Relaxed crystal structures

MnFeIr2 (I4/mmm), relaxed in r2SCAN:
{"group": "I4/mmm", "cell": {"a": 3.963, "c": 6.911}, "sites": [["Mn", "2a", 0, 0, 0], ["Fe", "2b", 0, 0, 0.5], ["Ir", "4d", 0, 0.5, 0.25]]}

Ti2MnAl (F-43m), relaxed in PBE:
{"group": "F-43m", "cell": {"a": 6.241}, "sites": [["Ti", "4a", 0, 0, 0], ["Ti", "4c", 0.25, 0.25, 0.25], ["Mn", "4b", 0.5, 0.5, 0.5], ["Al", "4d", 0.75, 0.75, 0.75]]}
